Relaxed surfaces of LaMoO4 (C2/c)

Miller indices refer to the conventional cell with roughly a = 7.2 Å, b = 11.6 Å, c = 5.2 Å, beta = 129.3°. A slab's termination, or an adsorbate's site, needn't be the most stable one. Unless it was free, the lattice is the bulk crystal's, which may come from another functional.

A (010) slab (8 La, 8 Mo and 32 O atoms), relaxed in r2SCAN:
48
Lattice="5.5638 0 0 0.9949 10.2574 0 0 0 26.083" pbc="T T F"
O 4.207 2.928 7.874
O 2.063 4.735 7.862
O 4.705 8.056 7.873
O 2.56 9.864 7.862
La 5.68 1.286 8.716
La 6.177 6.415 8.716
Mo 3.14 3.852 9.01
Mo 3.637 8.98 9.009
O 1.795 2.672 9.725
O 4.511 4.999 9.713
O 2.292 7.801 9.725
O 5.008 10.127 9.713
O 1.52 0.171 10.548
O 2.018 5.3 10.548
O 4.315 2.359 10.561
O 4.812 7.487 10.56
Mo 2.901 1.281 11.257
Mo 3.398 6.41 11.257
La 5.932 3.841 11.699
La 6.43 8.97 11.698
O 3.54 0.027 12.467
O 2.273 2.529 12.47
O 4.037 5.156 12.467
O 2.771 7.657 12.47
O 0.757 0.036 13.613
O 5.055 2.537 13.617
O 1.255 5.164 13.613
O 5.552 7.666 13.616
La 3.16 3.852 14.385
La 3.657 8.98 14.384
Mo 0.13 1.283 14.826
Mo 0.627 6.412 14.826
O 4.28 0.206 15.522
O 1.51 2.393 15.535
O 4.777 5.334 15.523
O 2.008 7.522 15.535
O 4.581 2.695 16.37
O 1.733 5.021 16.358
O 5.079 7.823 16.37
O 2.231 10.149 16.358
Mo 0.388 3.842 17.074
Mo 0.886 8.97 17.073
La 2.915 1.278 17.367
La 3.412 6.407 17.367
O 1.465 2.958 18.221
O 4.885 4.766 18.21
O 1.963 8.086 18.221
O 5.382 9.894 18.209

A (010) slab with H2O added as an adsorbate (2 H, 8 La, 8 Mo and 33 O atoms), relaxed in r2SCAN with the first 32 atoms held:
51
Lattice="5.5638 0 0 0.9949 10.2574 0 0 0 26.083" pbc="T T F"
O 4.207 2.928 6.624
O 2.063 4.735 6.612
O 4.705 8.056 6.623
O 2.56 9.864 6.612
La 5.68 1.286 7.466
La 6.177 6.415 7.466
Mo 3.14 3.852 7.76
Mo 3.637 8.98 7.759
O 1.795 2.672 8.475
O 4.511 4.999 8.463
O 2.292 7.801 8.475
O 5.008 10.127 8.463
O 1.52 0.171 9.298
O 4.315 2.359 9.311
O 2.018 5.3 9.298
O 4.812 7.487 9.31
Mo 2.901 1.281 10.007
Mo 3.398 6.41 10.007
La 5.932 3.841 10.449
La 6.43 8.97 10.448
O 3.54 0.027 11.217
O 2.273 2.529 11.22
O 4.037 5.156 11.217
O 2.771 7.657 11.22
O 0.757 0.036 12.363
O 5.055 2.537 12.367
O 1.255 5.164 12.363
O 5.552 7.666 12.366
La 3.16 3.852 13.135
La 3.657 8.98 13.134
Mo 0.13 1.283 13.576
Mo 0.627 6.412 13.576
O 4.267 0.225 14.258
O 1.514 2.389 14.272
O 4.797 5.317 14.294
O 1.993 7.53 14.3
O 1.754 5.004 15.066
O 5.071 7.84 15.126
O 2.211 10.164 15.093
O 4.586 2.704 15.153
Mo 0.397 3.872 15.793
Mo 0.877 8.973 15.821
La 2.898 1.27 16.115
La 3.384 6.399 16.173
O 1.501 2.982 16.976
O 4.976 4.82 16.98
O 1.958 8.133 16.985
O 5.384 9.919 16.954
H 2.004 4.382 18.025
O 2.191 5.327 18.23
H 1.317 5.697 18.403
